Relaxed crystal structures

CaNi2O3(O2) (Pmmn), relaxed in r2SCAN+U:
{"group": "Pmmn", "origin": 2, "cell": {"a": 3.633, "b": 10.413, "c": 5.433}, "sites": [["Ca", "2a", 0.25, 0.25, 0.0584], ["Ni", "4e", 0.25, 0.6002, 0.5134], ["O", "2b", 0.25, 0.75, 0.6811], ["O", "4e", 0.25, 0.068, 0.3955], ["O", "4e", 0.25, 0.6792, 0.1881]]}

NiPd3O4 (Cmmm), relaxed in r2SCAN+U:
{"group": "Cmmm", "cell": {"a": 6.091, "b": 5.962, "c": 5.346}, "sites": [["Ni", "2a", 0, 0, 0], ["Pd", "2b", 0.5, 0, 0], ["Pd", "4f", 0.25, 0.25, 0.5], ["O", "8o", 0.2468, 0, 0.2436]]}

NiPt3O4 (Cmmm), relaxed in r2SCAN+U:
{"group": "Cmmm", "cell": {"a": 6.073, "b": 6.109, "c": 5.329}, "sites": [["Ni", "2a", 0, 0, 0], ["Pt", "2b", 0.5, 0, 0], ["Pt", "4f", 0.25, 0.25, 0.5], ["O", "8o", 0.2485, 0, 0.2483]]}

NiPtO2 (Pmna), relaxed in r2SCAN+U:
{"group": "Pmna", "cell": {"a": 5.347, "b": 4.215, "c": 4.237}, "sites": [["Ni", "2a", 0, 0, 0], ["Pt", "2c", 0.5, 0.5, 0], ["O", "4g", 0.25, 0.2444, 0.25]]}

NiPdRh2O6 (R3), relaxed in r2SCAN+U:
{"group": "R3", "cell": {"a": 5.119, "c": 13.792}, "sites": [["Rh", "3a", 0, 0, 0.15], ["Ni", "3a", 0, 0, 0.3506], ["Rh", "3a", 0, 0, 0.6456], ["Pd", "3a", 0, 0, 0.8426], ["O", "9b", 0.3035, 0.0011, 0.2461], ["O", "9b", 0.6982, -0.0016, 0.7456]]}

NiPtRhIrO6 (R3), relaxed in r2SCAN+U:
{"group": "R3", "cell": {"a": 5.162, "c": 13.84}, "sites": [["Rh", "3a", 0, 0, 0.152], ["Ir", "3a", 0, 0, 0.3506], ["Ni", "3a", 0, 0, 0.6442], ["Pt", "3a", 0, 0, 0.8458], ["O", "9b", 0.2981, -0.0004, 0.2498], ["O", "9b", 0.696, -0.0023, 0.7486]]}

Ni3Pt3Rh4Ir2O18 (P3), relaxed in r2SCAN+U:
{"group": "P3", "cell": {"a": 5.156, "c": 13.833}, "sites": [["Rh", "1a", 0, 0, 0.152], ["Rh", "1c", "2/3", "1/3", 0.4833], ["Rh", "1b", "1/3", "2/3", 0.8171], ["Rh", "1a", 0, 0, 0.3493], ["Ir", "1c", "2/3", "1/3", 0.6819], ["Ir", "1b", "1/3", "2/3", 0.016], ["Ni", "1a", 0, 0, 0.6424], ["Ni", "1c", "2/3", "1/3", 0.9763], ["Ni", "1b", "1/3", "2/3", 0.3087], ["Pt", "1a", 0, 0, 0.8442], ["Pt", "1c", "2/3", "1/3", 0.1777], ["Pt", "1b", "1/3", "2/3", 0.51], ["O", "3d", 0.3002, 0.0015, 0.248], ["O", "3d", 0.966, 0.3335, 0.5809], ["O", "3d", 0.6316, 0.6665, 0.9149], ["O", "3d", 0.6961, -0.0021, 0.7468], ["O", "3d", 0.3624, 0.331, 0.0809], ["O", "3d", 0.0296, 0.6629, 0.4141]]}

Ni3Pt3Rh4Ir2O18 (Pbam), relaxed in r2SCAN+U:
{"group": "Pbam", "cell": {"a": 7.047, "b": 9.966, "c": 9.329}, "sites": [["Pt", "2a", 0, 0, 0], ["Pt", "4e", 0, 0, 0.3332], ["Ni", "2c", 0, 0.5, 0], ["Ni", "4f", 0, 0.5, 0.3292], ["Ir", "4h", 0.2811, 0.2362, 0.5], ["Rh", "8i", 0.2823, 0.2345, 0.1653], ["O", "4g", 0.2363, 0.1066, 0], ["O", "8i", 0.2359, 0.1082, 0.3337], ["O", "4g", 0.8509, 0.1577, 0], ["O", "8i", 0.8495, 0.158, 0.3332], ["O", "4h", 0.5347, 0.1462, 0.5], ["O", "8i", 0.535, 0.1422, 0.1661]]}
